Relaxed surfaces of Sc6N5 (C2/m)

Miller indices refer to the conventional cell with roughly a = 5.6 Å, b = 9.6 Å, c = 5.6 Å, beta = 109.7°. A slab's termination, or an adsorbate's site, needn't be the most stable one. Unless it was free, the lattice is the bulk crystal's, which may come from another functional.

A (131) slab (25 N and 30 Sc atoms), relaxed in r2SCAN:
55
Lattice="7.1337 0 0 2.8649 8.5821 0 0 0 24.0806" pbc="T T F"
Sc 5.028 0.732 7.473
N 7.12 0.002 7.565
N 2.884 1.421 7.583
Sc 7.816 2.129 7.624
N 5.701 2.853 7.56
Sc 3.553 3.452 7.606
N 8.56 4.297 7.574
Sc 6.525 4.953 7.571
Sc 9.188 6.512 7.599
N 7.147 7.169 7.558
Sc 5.075 7.981 7.605
Sc 1.461 4.301 9.72
Sc 2.79 1.475 9.83
N 7.844 2.143 9.775
Sc 5.75 2.945 9.799
N 3.574 3.567 9.76
N 6.434 5.004 9.757
N 9.28 6.447 9.754
Sc 7.114 7.062 9.801
N 5.014 7.875 9.756
Sc 2.929 8.548 9.772
Sc 4.265 5.707 9.851
N 0 0 12.04
N 2.854 1.436 12.045
Sc 7.811 2.045 12.046
N 5.716 2.864 12.046
Sc 3.646 3.532 12.023
N 4.282 5.718 12.035
Sc 2.187 6.537 12.035
N 7.145 7.146 12.035
Sc 5.03 7.879 11.959
Sc 4.969 0.703 12.121
Sc 6.352 5.05 12.057
Sc 5.734 2.875 14.23
Sc 7.069 0.035 14.309
N 4.984 0.707 14.324
Sc 2.885 1.52 14.28
N 0.719 2.135 14.327
N 3.565 3.578 14.324
N 6.424 5.015 14.32
Sc 4.248 5.637 14.281
N 2.154 6.439 14.305
Sc 7.209 7.107 14.251
Sc 8.538 4.281 14.36
Sc 4.923 0.601 16.475
N 2.852 1.413 16.522
Sc 0.81 2.07 16.482
Sc 3.473 3.629 16.51
N 1.439 4.285 16.507
Sc 6.445 5.13 16.475
N 4.298 5.729 16.521
Sc 2.183 6.453 16.457
N 7.115 7.161 16.498
N 2.878 8.58 16.516
Sc 4.97 7.85 16.608

A (10-1) slab (25 N and 30 Sc atoms), relaxed in r2SCAN:
55
Lattice="6.3788 0 0 0 9.5707 0 0 0 24.1553" pbc="T T F"
Sc 3.203 0 7.492
N 1.605 1.593 7.599
N 4.768 1.596 7.59
Sc 0.066 3.109 7.6
Sc 3.136 3.096 7.636
N 1.578 4.785 7.589
Sc 0.066 6.461 7.6
Sc 3.136 6.475 7.636
N 1.605 7.978 7.599
N 4.768 7.975 7.59
Sc 6.371 0 7.675
Sc 1.593 4.785 9.72
N 6.377 0 9.805
Sc 4.825 1.657 9.804
N 0.002 3.186 9.788
N 3.188 3.179 9.792
N 0.002 6.385 9.788
N 3.188 6.392 9.792
Sc 4.825 7.914 9.804
Sc 1.555 1.65 9.858
Sc 4.784 4.785 9.91
Sc 1.555 7.921 9.858
Sc 6.374 0 11.977
N 1.593 1.601 12.078
N 4.783 1.596 12.078
Sc 3.235 3.122 12.057
Sc 6.331 3.122 12.099
N 4.783 4.785 12.078
Sc 3.235 6.449 12.057
Sc 6.331 6.449 12.099
N 1.593 7.97 12.078
N 4.783 7.975 12.078
Sc 3.191 0 12.178
Sc 4.781 4.785 14.245
Sc 1.632 1.65 14.297
Sc 1.632 7.921 14.297
N 3.189 0 14.351
Sc 4.741 1.657 14.352
N 3.184 3.186 14.367
N 6.378 3.179 14.363
Sc 1.594 4.785 14.436
N 3.184 6.385 14.367
N 6.378 6.392 14.363
Sc 4.741 7.914 14.352
Sc 3.194 0 16.48
Sc 0.051 3.096 16.519
Sc 0.051 6.475 16.519
N 1.581 1.593 16.556
N 4.797 1.596 16.566
Sc 3.121 3.109 16.555
N 1.608 4.785 16.567
Sc 3.121 6.461 16.555
N 1.581 7.978 16.556
N 4.797 7.975 16.566
Sc 6.362 0 16.663
